Relaxed crystal structures

RhVO4 (Cc), no spin, relaxed in r2SCAN+U:
{"group": "Cc", "cell": {"a": 5.81, "b": 9.256, "c": 5.499, "beta": 123.12}, "sites": [["V", "4a", 0, 0.8796, 0.04], ["Rh", "4a", 0.5007, 0.88, -0.0046], ["O", "4a", 0.1312, 0.0271, 0.2973], ["O", "4a", 0.8189, 0.7102, 0.68], ["O", "4a", 0.6674, 0.031, 0.2912], ["O", "4a", 0.365, 0.7249, 0.7019]]}

RhVO4 (C2/m), relaxed in r2SCAN+U:
{"group": "C2/m", "cell": {"a": 9.845, "b": 8.964, "c": 6.882, "beta": 105.87}, "sites": [["Rh", "4g", 0.5, 0.1772, 0], ["Rh", "4i", 0.7025, 0, 0.3547], ["V", "4h", 0.5, 0.2556, 0.5], ["V", "4i", 0.7213, 0.5, 0.104], ["O", "8j", 0.5449, 0.1524, 0.3029], ["O", "4i", 0.6395, 0, 0.0388], ["O", "8j", 0.6345, 0.3411, 1.0285], ["O", "4i", 0.7842, 0.5, 0.3573], ["O", "8j", 0.6437, 0.3531, 0.6114]]}

RhVO4 (Pnc2), no spin, relaxed in r2SCAN+U:
{"group": "Pnc2", "cell": {"a": 4.897, "b": 4.381, "c": 5.616}, "sites": [["V", "2a", 0, 0, 0.18], ["Rh", "2b", 0.5, 0, 0.8463], ["O", "4c", 0.1574, 0.2576, 0.369], ["O", "4c", 0.3086, 0.7245, 0.605]]}

TiVO3 (R-3), relaxed in r2SCANh:
{"group": "R-3", "cell": {"a": 5.055, "c": 14.011}, "sites": [["V", "6c", 0, 0, 0.3459], ["Ti", "6c", 0, 0, 0.1469], ["O", "18f", 0.3172, 0.0175, 0.2458]]}

Ta2V4O9 (P-3c1), relaxed in r2SCANh:
{"group": "P-3c1", "cell": {"a": 5.13, "c": 14.424}, "sites": [["V", "4c", 0, 0, 0.3416], ["V", "4d", "1/3", "2/3", 0.0135], ["Ta", "4d", "1/3", "2/3", 0.3288], ["O", "6f", 0.3312, 0, 0.25], ["O", "12g", 0.3625, 0.3381, 0.0888]]}

Ta2V4O9 (P3c1), relaxed in r2SCANh:
{"group": "P3c1", "cell": {"a": 5.152, "c": 14.339}, "sites": [["Ta", "2a", 0, 0, 0.157], ["V", "2a", 0, 0, 0.3535], ["Ta", "2b", "1/3", "2/3", 0.3331], ["V", "2b", "1/3", "2/3", 0.0191], ["V", "2c", "2/3", "1/3", 0.1869], ["V", "2c", "2/3", "1/3", 0.4964], ["O", "6d", 0.2984, 0.9779, 0.2556], ["O", "6d", 0.3371, 0.3134, 0.0935], ["O", "6d", 0.3444, 0.3688, 0.4187]]}

Nb2V4O9 (P-3c1), relaxed in r2SCANh:
{"group": "P-3c1", "cell": {"a": 5.098, "c": 14.379}, "sites": [["V", "4c", 0, 0, 0.3428], ["V", "4d", "1/3", "2/3", 0.0113], ["Nb", "4d", "1/3", "2/3", 0.3288], ["O", "6f", 0.324, 0, 0.25], ["O", "12g", 0.3582, 0.3392, 0.0866]]}

Ta2V4O9 (C2/c), relaxed in r2SCANh:
{"group": "C2/c", "cell": {"a": 17.573, "b": 5.137, "c": 7.682, "beta": 108.33}, "sites": [["Ta", "8f", 0.6067, -0.0002, 0.7468], ["V", "8f", 0.2671, 0.0057, 0.4247], ["V", "8f", 0.9404, 0.0029, 0.0924], ["O", "4e", 0, 0.3339, 0.25], ["O", "8f", 0.338, 0.2998, 0.5963], ["O", "8f", 0.9477, 0.822, 0.3505], ["O", "8f", 0.2869, 0.839, 0.69], ["O", "8f", 0.613, 0.8532, 0.0187]]}

Ta2V4O9 (P321), relaxed in r2SCAN+U:
{"group": "P321", "cell": {"a": 5.173, "c": 14.428}, "sites": [["Ta", "2c", 0, 0, 0.1035], ["V", "2d", "1/3", "2/3", 0.0681], ["V", "2d", "1/3", "2/3", 0.2615], ["V", "2d", "1/3", "2/3", 0.7621], ["V", "2c", 0, 0, 0.4073], ["Ta", "2d", "1/3", "2/3", 0.5778], ["O", "3e", 0.2888, 0, 0], ["O", "6g", 0.3184, 0.3399, 0.1643], ["O", "3f", 0.6693, 0, 0.5], ["O", "6g", 0.66, 0.634, 0.3391]]}

Ta2V4O9 (C2/c), relaxed in r2SCAN+U:
{"group": "C2/c", "cell": {"a": 10.085, "b": 5.168, "c": 12.87, "beta": 95.17}, "sites": [["Ta", "8f", 0.9528, -0.0061, 0.8811], ["V", "8f", 0.2957, 0.0062, 0.5482], ["V", "8f", 0.6261, -0.0005, 0.2225], ["O", "4e", 0, 0.8274, 0.25], ["O", "8f", 0.1594, 0.3006, 0.585], ["O", "8f", 0.4512, 0.825, 0.1442], ["O", "8f", 0.1049, 0.8545, 0.4786], ["O", "8f", 0.7861, 0.8469, 0.8151]]}
